Relaxed structures from a DFT study of NO on Te's site in free-standing monolayer 2H-MoTe2

They can include metastable forms and reference structures, such as a clean host or a free molecule. Learned potentials proposed many of the starting structures, and made any amorphous part.

A slab (Mo36NOTe71, charge +1), relaxed in HSE06:
109
Lattice="21.0747 0 0 -10.5374 18.2512 0 0 0 20" pbc="T T F"
Te 0 2.023 8.038
Te -1.769 5.082 8.249
Te 1.769 5.082 8.249
Te 3.517 2.026 8.286
Te 7.022 2.034 8.349
Te 14.053 2.034 8.348
Te 17.558 2.026 8.287
Te 5.282 5.073 8.311
Te 8.786 5.073 8.344
Te 12.289 5.073 8.344
Te 15.793 5.073 8.311
Te -3.521 8.121 8.314
Te 0 8.135 8.285
Te 3.521 8.122 8.313
Te 7.032 8.116 8.336
Te 10.537 8.115 8.346
Te 14.043 8.116 8.336
Te -5.273 11.159 8.34
Te -1.759 11.169 8.328
Te 1.759 11.169 8.328
Te 5.273 11.159 8.34
Te -7.015 14.197 8.34
Te 0 14.21 8.341
Te 7.015 14.197 8.34
Te 10.538 14.209 8.333
Te -5.255 17.241 8.327
Te -1.752 17.25 8.348
Te 1.752 17.25 8.348
Te 5.255 17.241 8.326
Te 10.537 2.038 8.351
Te 8.786 11.162 8.351
Te 12.289 11.162 8.352
Te -3.513 14.208 8.352
Te 3.513 14.208 8.352
Te -8.807 17.264 8.407
Te 8.807 17.264 8.407
Mo -1.645 3.01 9.986
Mo 1.645 3.01 9.986
Mo 0 6.074 10.038
Mo 3.536 0.024 10.115
Mo 7.017 0.001 10.132
Mo 10.537 0.014 10.14
Mo 14.058 0.001 10.132
Mo 17.539 0.024 10.115
Mo 5.228 3.058 10.105
Mo 8.776 3.051 10.137
Mo 12.299 3.051 10.137
Mo 15.847 3.058 10.105
Mo -3.505 6.068 10.078
Mo 3.505 6.069 10.078
Mo 7.019 6.086 10.121
Mo 10.537 6.09 10.136
Mo 14.056 6.086 10.121
Mo -5.269 9.123 10.119
Mo -1.752 9.121 10.096
Mo 1.752 9.121 10.096
Mo 5.269 9.123 10.119
Mo 8.781 9.13 10.134
Mo 12.294 9.13 10.134
Mo -7.025 12.177 10.134
Mo -3.515 12.168 10.126
Mo 0 12.173 10.121
Mo 3.515 12.168 10.126
Mo 7.025 12.177 10.134
Mo 10.537 12.193 10.14
Mo -5.28 15.228 10.135
Mo -1.753 15.222 10.135
Mo 1.753 15.221 10.135
Mo 5.28 15.228 10.135
Mo 8.776 15.183 10.141
Mo 12.3 15.183 10.141
Mo 0 0.268 10.169
N 0 2.196 10.916
Te -1.711 5.005 11.824
Te 1.712 5.006 11.824
Te 6.986 2.046 11.904
Te 10.537 2.042 11.927
Te 14.089 2.046 11.905
Te 3.395 2.069 11.863
Te 17.679 2.069 11.863
Te 5.241 5.075 11.896
Te 8.772 5.078 11.921
Te 12.303 5.078 11.921
Te 15.834 5.075 11.896
Te -3.495 8.086 11.884
Te 0 8.076 11.867
Te 3.495 8.086 11.884
Te 7.017 8.11 11.915
Te 10.537 8.116 11.925
Te 14.058 8.11 11.915
Te -5.263 11.145 11.914
Te -1.752 11.139 11.901
Te 1.753 11.139 11.901
Te 5.264 11.145 11.914
Te 8.781 11.158 11.921
Te 12.294 11.158 11.921
Te -7.008 14.191 11.935
Te -3.512 14.2 11.914
Te 0 14.195 11.92
Te 3.513 14.2 11.914
Te 7.008 14.191 11.934
Te -1.758 17.25 11.925
Te 1.758 17.25 11.925
Te -8.768 17.258 11.851
Te -5.27 17.258 11.93
Te 5.27 17.258 11.929
Te 8.768 17.258 11.851
O 0 1.396 11.962
Te 10.537 14.208 11.951

A slab (Mo36NOTe71, charge -1), relaxed in HSE06:
109
Lattice="21.0747 0 0 -10.5374 18.2512 0 0 0 20" pbc="T T F"
Te 0.069 2.072 7.96
Te 3.523 2.029 8.359
Te 7.031 2.026 8.421
Te 10.538 2.031 8.436
Te 14.047 2.032 8.437
Te 17.517 2.117 8.39
Te -1.763 5.049 8.386
Te 1.763 5.078 8.359
Te 5.278 5.075 8.404
Te 8.785 5.07 8.441
Te 15.79 5.106 8.415
Te -3.505 8.113 8.436
Te 0.003 8.119 8.404
Te 3.515 8.118 8.421
Te 7.027 8.115 8.441
Te 10.542 8.114 8.449
Te 14.055 8.127 8.444
Te 12.31 11.149 8.445
Te -5.26 11.158 8.446
Te -1.749 11.158 8.442
Te 1.763 11.161 8.439
Te 5.272 11.152 8.436
Te -7.019 14.2 8.436
Te -3.506 14.199 8.443
Te 0.008 14.2 8.436
Te 3.526 14.204 8.449
Te 7.029 14.19 8.436
Te 10.561 14.161 8.415
Te -8.806 17.242 8.392
Te -5.262 17.235 8.404
Te -1.747 17.239 8.439
Te 1.771 17.244 8.448
Te 5.282 17.244 8.378
Te 8.839 17.155 8.394
Te 12.294 5.072 8.452
Te 8.783 11.152 8.453
Mo 1.617 2.963 10.049
Mo 0.06 0.238 10.147
Mo -1.533 2.983 10.143
Mo 3.502 0.001 10.162
Mo 7.016 0.001 10.21
Mo 10.542 0.013 10.226
O 19.293 1.004 10.171
Mo 8.777 3.037 10.222
Mo 12.289 3.033 10.229
Mo 5.261 3.053 10.181
Mo 15.773 3.107 10.207
Mo -0.005 6.073 10.161
Mo 3.519 6.072 10.181
Mo 7.018 6.08 10.215
Mo 10.535 6.086 10.232
Mo 14.055 6.103 10.227
Mo 17.556 6.073 10.204
Mo -5.257 9.129 10.231
Mo -1.738 9.118 10.216
Mo 1.754 9.117 10.209
Mo 5.263 9.124 10.222
Mo 8.782 9.122 10.232
Mo 12.3 9.128 10.236
Mo -7.014 12.174 10.231
Mo -3.506 12.171 10.23
Mo 0.007 12.176 10.226
Mo 3.526 12.164 10.226
Mo 7.014 12.168 10.229
Mo 10.557 12.161 10.228
Mo 8.822 15.144 10.207
Mo -5.267 15.228 10.216
Mo -1.745 15.211 10.226
Mo 1.759 15.211 10.226
Mo 12.281 15.202 10.205
Mo 5.287 15.257 10.219
Mo 3.562 18.241 10.219
Mo 6.99 18.231 10.191
N 0.1 2.089 10.921
Te 3.399 2.051 11.912
Te 1.719 4.96 11.912
Te 6.987 2.032 11.991
Te 10.531 2.031 12.017
Te 14.074 2.032 12.003
Te 17.573 2.111 12.005
Te -1.706 4.988 11.96
Te 5.246 5.056 11.985
Te 8.769 5.066 12.008
Te 12.299 5.07 12.011
Te 15.813 5.094 12.013
Te -3.487 8.09 12.001
Te 0.01 8.067 11.987
Te 3.497 8.077 11.992
Te 7.016 8.103 12.009
Te 10.538 8.112 12.02
Te 14.06 8.121 12.021
Te -1.745 11.145 12.007
Te 1.762 11.142 12.003
Te 5.268 11.146 12.018
Te -5.258 11.159 12.018
Te 8.783 11.157 12.01
Te 12.307 11.157 12.021
Te -7.03 14.226 12.003
Te -3.514 14.209 12.007
Te 0.007 14.199 12.017
Te 3.533 14.208 11.999
Te 7.041 14.214 12.004
Te 10.562 14.187 12.015
Te -1.763 17.247 12.003
Te 1.778 17.248 12
Te 8.86 17.206 12.004
Te -8.828 17.321 11.958
Te -5.302 17.268 11.989
Te 5.307 17.259 12.04

A slab (Mo36NOTe71, charge -1), relaxed in HSE06:
109
Lattice="21.0747 0 0 -10.5374 18.2512 0 0 0 20" pbc="T T F"
Te 0.066 2.066 7.965
Te 3.534 2.023 8.301
Te 1.763 5.091 8.301
Te 7.035 2.022 8.374
Te 10.538 2.025 8.394
Te 14.045 2.018 8.399
Te 17.544 2.081 8.408
Te -1.76 5.035 8.353
Te 5.279 5.076 8.354
Te 8.788 5.069 8.39
Te 12.299 5.069 8.408
Te 15.802 5.097 8.38
Te -3.505 8.098 8.407
Te -0.003 8.12 8.367
Te 3.513 8.123 8.374
Te 7.028 8.118 8.39
Te 10.544 8.115 8.399
Te 14.057 8.125 8.4
Te -5.264 11.157 8.409
Te -1.756 11.155 8.406
Te 1.756 11.161 8.399
Te 5.266 11.155 8.394
Te 8.783 11.159 8.408
Te 12.309 11.152 8.4
Te -7.033 14.208 8.407
Te -3.512 14.195 8.407
Te 0.002 14.196 8.403
Te 3.519 14.205 8.417
Te 7.014 14.196 8.398
Te 10.559 14.177 8.379
Te -5.263 17.23 8.368
Te -1.75 17.233 8.399
Te 1.768 17.238 8.417
Te 5.283 17.245 8.375
Te 8.818 17.195 8.41
Te -8.813 17.252 8.355
Mo 1.676 2.996 9.984
Mo 3.501 0.009 10.121
Mo 0.019 0.21 10.141
Mo -1.567 2.956 10.14
Mo 5.257 3.048 10.13
Mo 0.001 6.069 10.121
Mo 3.512 6.071 10.13
Mo 7.017 0.001 10.168
Mo 10.534 0.008 10.188
Mo 8.776 3.04 10.175
Mo 12.287 3.03 10.186
Mo 15.759 3.098 10.171
Mo 7.02 6.081 10.163
Mo 10.535 6.087 10.182
Mo 14.058 6.103 10.184
Mo 17.567 6.059 10.18
Mo -5.262 9.126 10.193
Mo -1.743 9.116 10.181
Mo 1.753 9.118 10.167
Mo 5.264 9.122 10.174
Mo 8.783 9.122 10.182
Mo 12.299 9.128 10.19
Mo -7.021 12.174 10.193
Mo -3.51 12.168 10.194
Mo 0.001 12.17 10.19
Mo 3.518 12.161 10.188
Mo 7.011 12.168 10.186
Mo 10.558 12.165 10.183
Mo 8.807 15.14 10.17
Mo -5.271 15.226 10.181
Mo -1.753 15.209 10.19
Mo 1.751 15.206 10.196
Mo 5.274 15.244 10.197
Mo 12.274 15.225 10.181
Mo 3.545 18.239 10.197
Mo 6.981 18.226 10.216
N 19.304 1.007 10.296
O 0.173 2.129 10.952
Te 6.988 2.036 11.943
Te 3.408 2.055 11.862
Te -1.695 4.984 11.939
Te 1.727 4.966 11.862
Te 5.247 5.058 11.93
Te 0.011 8.066 11.946
Te 3.501 8.075 11.943
Te -8.826 17.334 11.939
Te -5.302 17.269 11.947
Te 10.525 2.033 11.973
Te 14.061 2.032 11.973
Te 17.535 2.12 11.981
Te 8.769 5.069 11.959
Te 12.297 5.071 11.963
Te 15.809 5.087 11.977
Te -3.492 8.087 11.966
Te 7.018 8.102 11.958
Te 10.537 8.111 11.972
Te 14.055 8.118 11.979
Te -1.751 11.141 11.973
Te 1.757 11.137 11.965
Te 5.267 11.141 11.973
Te -5.264 11.156 11.98
Te 8.784 11.156 11.963
Te 12.302 11.155 11.979
Te -7.036 14.225 11.966
Te -3.52 14.206 11.972
Te -0.003 14.194 11.982
Te 3.519 14.195 11.971
Te 7.034 14.203 11.972
Te 10.553 14.189 11.977
Te -1.77 17.246 11.966
Te 1.759 17.243 11.972
Te 5.275 17.241 12.035
Te 8.847 17.167 11.981

A slab (Mo36NOTe71, charge -2, net moment 1 μB), relaxed in HSE06:
109
Lattice="21.0747 0 0 -10.5374 18.2512 0 0 0 20" pbc="T T F"
Te 0.001 2.064 8.008
Te -1.77 5.119 8.2
Te 1.773 5.118 8.199
Te 0.001 8.151 8.249
Te -6.94 14.162 8.229
Te 6.936 14.161 8.229
Te 3.498 2.014 8.257
Te 7.008 2.029 8.333
Te 10.539 2.042 8.331
Te 14.069 2.029 8.334
Te 17.578 2.015 8.259
Te 5.272 5.071 8.288
Te 8.784 5.078 8.325
Te 12.294 5.078 8.325
Te 15.806 5.072 8.289
Te -3.51 8.129 8.279
Te 3.512 8.128 8.278
Te 7.023 8.119 8.31
Te 10.538 8.14 8.33
Te 14.053 8.12 8.31
Te -5.236 11.148 8.307
Te 5.236 11.146 8.307
Te -1.746 11.171 8.291
Te 1.746 11.17 8.291
Te 8.752 11.185 8.343
Te 12.321 11.186 8.344
Te -3.5 14.208 8.338
Te -0.001 14.211 8.311
Te 3.497 14.206 8.337
Te -5.293 17.238 8.321
Te 5.292 17.237 8.322
Te -1.759 17.253 8.327
Te 1.758 17.253 8.328
Te 10.534 14.229 8.393
Te -8.886 17.227 8.468
Te 8.884 17.228 8.468
Mo -1.651 3.075 9.938
Mo 1.653 3.075 9.937
Mo -3.491 6.089 10.045
Mo 0.001 6.098 9.996
Mo 3.494 6.088 10.045
Mo 3.518 0.036 10.103
Mo 10.537 0.017 10.115
Mo 17.556 0.035 10.104
Mo 5.21 3.059 10.077
Mo 8.772 3.053 10.111
Mo 12.305 3.053 10.112
Mo 15.866 3.06 10.078
Mo 7.009 6.087 10.093
Mo 10.539 6.1 10.109
Mo 14.069 6.089 10.093
Mo -5.246 9.116 10.089
Mo -1.744 9.131 10.062
Mo 1.746 9.13 10.062
Mo 5.248 9.114 10.088
Mo 8.758 9.129 10.106
Mo 12.318 9.13 10.106
Mo 3.483 12.15 10.097
Mo -6.929 12.204 10.106
Mo -3.483 12.15 10.097
Mo 0 12.171 10.091
Mo 6.929 12.203 10.106
Mo 10.535 12.157 10.113
Mo -8.579 15.043 10.115
Mo 8.573 15.044 10.115
Mo -5.281 15.203 10.111
Mo -1.736 15.224 10.109
Mo 1.734 15.223 10.109
Mo 5.277 15.201 10.112
Mo -3.529 18.243 10.109
Mo 3.528 18.243 10.109
Mo 0 0.428 10.198
N 0.001 2.292 10.884
Te 3.36 2.075 11.827
Te 17.716 2.075 11.827
Te -1.704 5.033 11.792
Te 1.706 5.033 11.791
Te 0.001 8.084 11.83
Te 10.534 14.227 11.841
Te -8.834 17.194 11.792
Te 8.833 17.194 11.793
Te 6.969 2.043 11.869
Te 10.538 2.046 11.896
Te 14.107 2.043 11.87
Te 5.227 5.076 11.859
Te 8.769 5.086 11.887
Te 12.309 5.086 11.887
Te 15.85 5.078 11.86
Te -3.481 8.092 11.854
Te 3.483 8.091 11.854
Te 7.006 8.113 11.883
Te 10.538 8.141 11.885
Te 14.071 8.115 11.884
Te -5.225 11.131 11.889
Te -1.738 11.136 11.876
Te 1.738 11.136 11.876
Te 5.225 11.13 11.888
Te 8.746 11.18 11.875
Te 12.327 11.182 11.874
Te -3.497 14.195 11.875
Te -0.001 14.192 11.895
Te 3.494 14.194 11.876
Te -5.3 17.25 11.897
Te 5.299 17.248 11.897
Te -1.763 17.251 11.895
Te 1.763 17.251 11.896
O 0.001 1.524 11.975
Te -6.936 14.153 11.991
Te 6.932 14.151 11.992

A slab (Mo36NOTe71, charge -2, net moment 1 μB), relaxed in HSE06:
109
Lattice="21.0747 0 0 -10.5374 18.2512 0 0 0 20" pbc="T T F"
Te 0.09 2.036 8.023
Te 8.6 16.986 7.995
Te 1.761 5.178 8.207
Te -6.983 14.167 8.245
Te -5.239 17.22 8.244
Te 7.007 2.023 8.314
Te 10.549 2.029 8.323
Te 14.086 2.028 8.319
Te 3.445 2.077 8.315
Te 17.631 2.088 8.324
Te -1.728 5.071 8.275
Te 5.265 5.078 8.285
Te 8.782 5.054 8.315
Te 12.31 5.056 8.327
Te 15.827 5.073 8.315
Te -3.499 8.11 8.306
Te 3.51 8.14 8.271
Te 7.024 8.1 8.298
Te 10.547 8.094 8.312
Te 14.061 8.104 8.305
Te -0.005 8.165 8.268
Te -5.255 11.144 8.303
Te 5.239 11.129 8.284
Te 8.773 11.121 8.275
Te 12.306 11.148 8.311
Te -1.756 11.173 8.287
Te 1.745 11.176 8.288
Te 6.935 14.1 8.267
Te -3.502 14.2 8.309
Te -0.001 14.21 8.297
Te 3.481 14.194 8.281
Te 10.535 14.186 8.315
Te -8.815 17.223 8.298
Te -1.742 17.248 8.306
Te 1.77 17.246 8.32
Te 5.275 17.237 8.317
Mo 10.064 17.972 9.899
Mo 1.618 3.243 10.017
Mo 8.646 15.172 10.034
Mo -6.937 18.227 10.04
Mo 10.548 0.002 10.102
Mo 14.07 0.003 10.105
N 19.442 1.068 10.143
Mo 8.779 3.029 10.1
Mo 12.32 3.026 10.11
Mo -1.492 3.107 10.087
Mo 5.254 3.077 10.076
Mo 15.825 3.062 10.104
Mo -3.486 6.083 10.088
Mo 3.511 6.133 10.059
Mo 7.017 6.082 10.084
Mo 10.54 6.07 10.099
Mo 14.069 6.089 10.102
Mo 0.009 6.157 10.054
Mo -5.261 9.117 10.091
Mo 5.256 9.122 10.074
Mo 8.779 9.117 10.083
Mo 12.309 9.113 10.091
Mo -1.745 9.157 10.078
Mo 1.756 9.152 10.067
Mo 7.003 12.104 10.071
Mo 10.507 12.129 10.068
Mo -6.995 12.179 10.084
Mo -3.5 12.163 10.086
Mo -0.007 12.183 10.081
Mo 3.501 12.176 10.077
Mo -8.688 15.134 10.055
Mo -5.275 15.207 10.074
Mo -1.741 15.221 10.089
Mo 1.756 15.204 10.092
Mo 5.233 15.164 10.076
Mo -3.517 18.225 10.084
Mo 7.118 18.185 10.086
O 0.131 2.548 11.017
Te -8.924 17.334 11.693
Te 3.374 2.056 11.778
Te 10.525 14.209 11.79
Te 6.979 2.019 11.862
Te 10.541 2.027 11.888
Te 14.096 2.023 11.899
Te 17.651 2.08 11.874
Te -1.682 5.1 11.898
Te 5.24 5.079 11.861
Te 8.768 5.061 11.877
Te 12.308 5.065 11.883
Te 15.84 5.081 11.882
Te 1.744 5.151 11.885
Te -3.487 8.112 11.866
Te 0.007 8.148 11.863
Te 3.502 8.125 11.862
Te 7.016 8.106 11.864
Te 10.539 8.107 11.871
Te 14.061 8.115 11.886
Te 5.245 11.132 11.865
Te 8.774 11.135 11.874
Te -5.257 11.152 11.872
Te -1.751 11.167 11.877
Te 1.749 11.164 11.862
Te 12.295 11.165 11.853
Te 6.971 14.122 11.856
Te -7.003 14.198 11.901
Te -3.515 14.205 11.858
Te -0.003 14.201 11.878
Te 3.495 14.184 11.883
Te -5.281 17.231 11.887
Te -1.76 17.243 11.879
Te 1.77 17.235 11.882
Te 5.304 17.225 11.861
Te 8.686 17.023 12.005

A slab (Mo36NOTe71, charge +1), relaxed in rev-vdW-DF2:
109
Lattice="21.2289 0 0 -10.6145 18.3848 0 0 0 20" pbc="T T F"
Te 0.041 2.067 7.975
Te 3.551 2.054 8.294
Te -1.768 5.091 8.307
Te 1.786 5.112 8.295
Te 5.327 5.117 8.342
Te 0.004 8.177 8.339
Te 5.272 17.342 8.266
Te -8.859 17.368 8.31
Te -5.302 17.363 8.34
Te 14.145 2.046 8.36
Te 7.084 2.05 8.353
Te 10.612 2.054 8.369
Te 17.656 2.116 8.351
Te 8.857 5.115 8.379
Te 12.388 5.115 8.398
Te 15.914 5.132 8.362
Te -3.537 8.163 8.383
Te 3.55 8.173 8.354
Te 7.09 8.176 8.381
Te 10.621 8.175 8.397
Te 14.149 8.176 8.395
Te -5.315 11.231 8.393
Te -1.774 11.232 8.374
Te 1.771 11.233 8.365
Te 5.318 11.227 8.372
Te 8.855 11.235 8.401
Te 12.385 11.23 8.398
Te -7.085 14.303 8.385
Te -3.544 14.296 8.375
Te -0.007 14.295 8.361
Te 3.538 14.289 8.369
Te 7.077 14.29 8.364
Te 10.631 14.279 8.367
Te 8.893 17.294 8.353
Te -1.771 17.365 8.363
Te 1.761 17.366 8.368
Mo 1.662 3.002 10.018
Mo 3.509 0.015 10.117
Mo 0.075 0.195 10.091
N 19.394 0.984 10.114
Mo -1.562 3.032 10.089
Mo 5.289 3.072 10.141
Mo 0 6.097 10.116
Mo 3.538 6.108 10.141
Mo 6.986 18.333 10.109
Mo 7.064 0.009 10.163
Mo 10.607 0.013 10.175
Mo 8.839 3.069 10.182
Mo 12.387 3.054 10.188
Mo 15.89 3.104 10.171
Mo -3.508 6.085 10.17
Mo 7.077 6.126 10.181
Mo 10.615 6.132 10.205
Mo 14.17 6.134 10.203
Mo -1.753 9.177 10.175
Mo 1.773 9.176 10.163
Mo 5.309 9.183 10.184
Mo 8.849 9.191 10.207
Mo 12.387 9.193 10.215
Mo 15.924 9.182 10.202
Mo 3.547 12.244 10.177
Mo -3.54 12.255 10.191
Mo 0.001 12.255 10.177
Mo 7.07 12.263 10.192
Mo 10.627 12.268 10.207
Mo 14.145 12.263 10.204
Mo -5.315 15.341 10.177
Mo -1.77 15.323 10.177
Mo 1.764 15.317 10.17
Mo 8.864 15.274 10.176
Mo -8.868 15.366 10.174
Mo 5.315 15.36 10.159
Mo 3.577 18.371 10.157
O 0.113 2.109 10.985
Te 3.432 2.069 11.903
Te 17.735 2.081 11.905
Te 1.739 5.001 11.901
Te 8.899 17.384 11.908
Te 10.605 2.043 11.996
Te 14.165 2.025 11.987
Te 7.04 2.05 11.973
Te -1.692 5.023 11.966
Te 5.288 5.094 11.971
Te 8.835 5.102 12.003
Te 12.392 5.099 12.003
Te 15.956 5.111 12.009
Te -3.509 8.138 11.985
Te 0.016 8.123 11.964
Te 3.527 8.134 11.974
Te 7.068 8.161 12.004
Te 10.614 8.169 12.023
Te 14.162 8.169 12.023
Te -5.303 11.237 12.008
Te -1.761 11.222 11.989
Te 1.771 11.219 11.981
Te 5.303 11.225 11.999
Te 8.842 11.245 12.007
Te 12.387 11.242 12.025
Te -7.09 14.339 11.988
Te -3.545 14.312 11.989
Te 0 14.299 11.987
Te 3.545 14.303 11.969
Te 7.066 14.319 11.99
Te 10.635 14.326 12.014
Te -5.341 17.401 11.964
Te -1.782 17.372 11.98
Te 1.776 17.368 11.967
Te 5.309 17.365 12.01
Te -8.88 17.472 11.969

A slab (Mo36NOTe71, net moment 1 μB), relaxed in rev-vdW-DF2:
109
Lattice="21.2289 0 0 -10.6145 18.3848 0 0 0 20" pbc="T T F"
Te 0.059 2.077 7.965
Te 3.549 2.051 8.311
Te -1.771 5.087 8.323
Te 1.782 5.112 8.312
Te -8.864 17.372 8.324
Te 5.289 17.353 8.31
Te 7.082 2.047 8.375
Te 10.614 2.049 8.393
Te 14.149 2.044 8.389
Te 17.654 2.112 8.352
Te 5.321 5.115 8.361
Te 8.853 5.112 8.397
Te 12.388 5.112 8.411
Te 15.915 5.13 8.379
Te -3.534 8.163 8.396
Te 0.002 8.177 8.358
Te 3.545 8.174 8.375
Te 7.084 8.176 8.398
Te 10.62 8.174 8.41
Te 14.154 8.179 8.405
Te -5.308 11.235 8.406
Te -1.771 11.235 8.393
Te 1.771 11.236 8.388
Te 5.313 11.232 8.393
Te 8.851 11.236 8.41
Te 12.391 11.232 8.405
Te -7.081 14.307 8.395
Te -3.54 14.298 8.393
Te -0.003 14.298 8.386
Te 3.539 14.297 8.394
Te 7.076 14.296 8.39
Te 10.632 14.282 8.38
Te 8.888 17.298 8.352
Te -5.302 17.362 8.358
Te -1.767 17.364 8.388
Te 1.768 17.366 8.394
Mo 1.657 2.999 10.029
Mo 3.513 0.011 10.133
Mo 0.051 0.19 10.106
N 19.413 0.995 10.142
Mo -1.579 3.014 10.106
Mo -0.003 6.102 10.133
Mo 7.012 18.348 10.148
Mo 7.065 0.006 10.184
Mo 10.611 0.01 10.2
Mo 5.289 3.071 10.161
Mo 8.839 3.066 10.201
Mo 12.385 3.057 10.208
Mo 15.905 3.102 10.188
Mo -3.513 6.095 10.185
Mo 3.536 6.11 10.161
Mo 7.073 6.126 10.197
Mo 10.615 6.131 10.217
Mo 14.164 6.139 10.213
Mo -5.301 9.186 10.213
Mo -1.755 9.18 10.192
Mo 1.769 9.179 10.184
Mo 5.305 9.186 10.201
Mo 8.848 9.193 10.217
Mo 12.389 9.195 10.222
Mo 3.545 12.249 10.2
Mo -7.079 12.266 10.214
Mo -3.536 12.257 10.207
Mo 0.001 12.256 10.199
Mo 7.072 12.261 10.208
Mo 10.628 12.261 10.213
Mo -5.312 15.339 10.192
Mo -1.768 15.322 10.199
Mo 1.765 15.318 10.197
Mo 8.87 15.288 10.188
Mo -8.861 15.358 10.185
Mo 5.311 15.359 10.187
Mo 3.573 18.37 10.187
O 0.123 2.114 10.998
Te 3.426 2.065 11.915
Te 1.732 4.999 11.915
Te 7.038 2.048 11.991
Te 10.607 2.044 12.015
Te 14.174 2.033 12.002
Te 17.723 2.092 11.975
Te -1.703 5.014 11.973
Te 5.285 5.094 11.988
Te 8.835 5.104 12.016
Te 12.392 5.103 12.018
Te 15.947 5.114 12.015
Te -3.512 8.14 12.001
Te 0.01 8.122 11.982
Te 3.524 8.135 11.992
Te 7.069 8.164 12.015
Te 10.615 8.172 12.029
Te 14.163 8.173 12.031
Te -5.302 11.238 12.019
Te -1.762 11.222 12.007
Te 1.769 11.22 12.001
Te 5.305 11.228 12.015
Te 8.847 11.245 12.019
Te 12.39 11.243 12.03
Te -7.09 14.338 12.002
Te -3.546 14.311 12.007
Te -0.001 14.299 12.01
Te 3.547 14.305 11.996
Te 7.079 14.323 12.002
Te 10.633 14.318 12.015
Te -5.345 17.397 11.982
Te -1.782 17.371 12.001
Te 1.778 17.368 11.996
Te 5.321 17.372 12.035
Te 8.905 17.367 11.975
Te -8.893 17.467 11.972

A slab (Mo36NOTe71, charge -1), relaxed in rev-vdW-DF2:
109
Lattice="21.2289 0 0 -10.6145 18.3848 0 0 0 20" pbc="T T F"
Te 0.073 2.085 7.934
Te 3.553 2.042 8.337
Te 1.776 5.119 8.337
Te 7.082 2.038 8.404
Te 10.613 2.043 8.424
Te 14.144 2.044 8.422
Te 17.637 2.13 8.367
Te -1.779 5.081 8.373
Te 5.313 5.11 8.389
Te 8.847 5.105 8.427
Te 12.381 5.108 8.438
Te 15.904 5.139 8.404
Te -3.534 8.172 8.419
Te -0.001 8.178 8.386
Te 3.538 8.177 8.404
Te 7.076 8.173 8.427
Te 10.616 8.172 8.437
Te 14.154 8.183 8.432
Te -5.303 11.237 8.433
Te -1.767 11.238 8.425
Te 1.772 11.241 8.422
Te 5.307 11.233 8.424
Te 8.845 11.233 8.438
Te 12.394 11.231 8.432
Te -7.074 14.303 8.419
Te -3.535 14.3 8.426
Te 0.004 14.301 8.421
Te 3.546 14.305 8.431
Te 7.074 14.292 8.422
Te 10.634 14.269 8.404
Te 8.895 17.273 8.368
Te -8.872 17.368 8.374
Te -5.301 17.358 8.387
Te -1.762 17.362 8.422
Te 1.778 17.366 8.431
Te 5.316 17.368 8.366
Mo 1.637 2.987 10.049
Mo 3.527 0.003 10.164
Mo 7.067 -0.001 10.215
Mo 10.616 0.007 10.234
Mo 0.056 0.236 10.152
O 19.428 1.003 10.177
Mo -1.538 2.995 10.151
Mo 5.298 3.068 10.187
Mo 8.837 3.058 10.231
Mo 12.378 3.055 10.238
Mo 15.885 3.118 10.216
Mo -0.004 6.115 10.163
Mo 3.537 6.117 10.187
Mo 7.067 6.122 10.224
Mo 10.609 6.127 10.242
Mo 14.153 6.143 10.237
Mo 17.684 6.12 10.213
Mo -5.297 9.192 10.24
Mo -1.756 9.183 10.222
Mo 1.764 9.183 10.215
Mo 5.297 9.187 10.231
Mo 8.842 9.189 10.242
Mo 12.387 9.194 10.246
Mo 10.627 12.25 10.238
Mo -7.071 12.265 10.24
Mo -3.533 12.259 10.237
Mo 0.003 12.261 10.232
Mo 3.545 12.254 10.233
Mo 7.066 12.256 10.238
Mo -5.309 15.336 10.223
Mo -1.763 15.321 10.232
Mo 1.769 15.32 10.233
Mo 8.874 15.262 10.216
Mo 12.373 15.318 10.213
Mo 5.317 15.361 10.226
Mo 3.578 18.373 10.226
Mo 7.04 18.364 10.196
N 0.107 2.105 10.939
Te 3.422 2.064 11.938
Te 1.729 4.994 11.938
Te 7.036 2.043 12.022
Te 10.605 2.042 12.047
Te 14.172 2.042 12.035
Te 17.697 2.121 12.04
Te -1.719 5.018 11.984
Te 5.279 5.09 12.013
Te 8.829 5.1 12.04
Te 12.386 5.105 12.045
Te 15.929 5.126 12.043
Te -3.515 8.149 12.034
Te 0.007 8.123 12.014
Te 3.518 8.135 12.022
Te 7.063 8.16 12.04
Te -5.3 11.239 12.047
Te -1.761 11.223 12.037
Te 1.77 11.221 12.033
Te 5.302 11.227 12.046
Te 8.845 11.238 12.045
Te -7.083 14.33 12.035
Te -3.544 14.311 12.037
Te 0.003 14.3 12.044
Te 3.552 14.309 12.032
Te 7.085 14.316 12.035
Te 10.635 14.297 12.043
Te 8.917 17.33 12.041
Te -5.344 17.393 12.015
Te -1.78 17.37 12.033
Te 1.785 17.37 12.032
Te -8.896 17.451 11.985
Te 10.612 8.17 12.051
Te 14.161 8.177 12.053
Te 12.393 11.239 12.053
Te 5.341 17.383 12.066
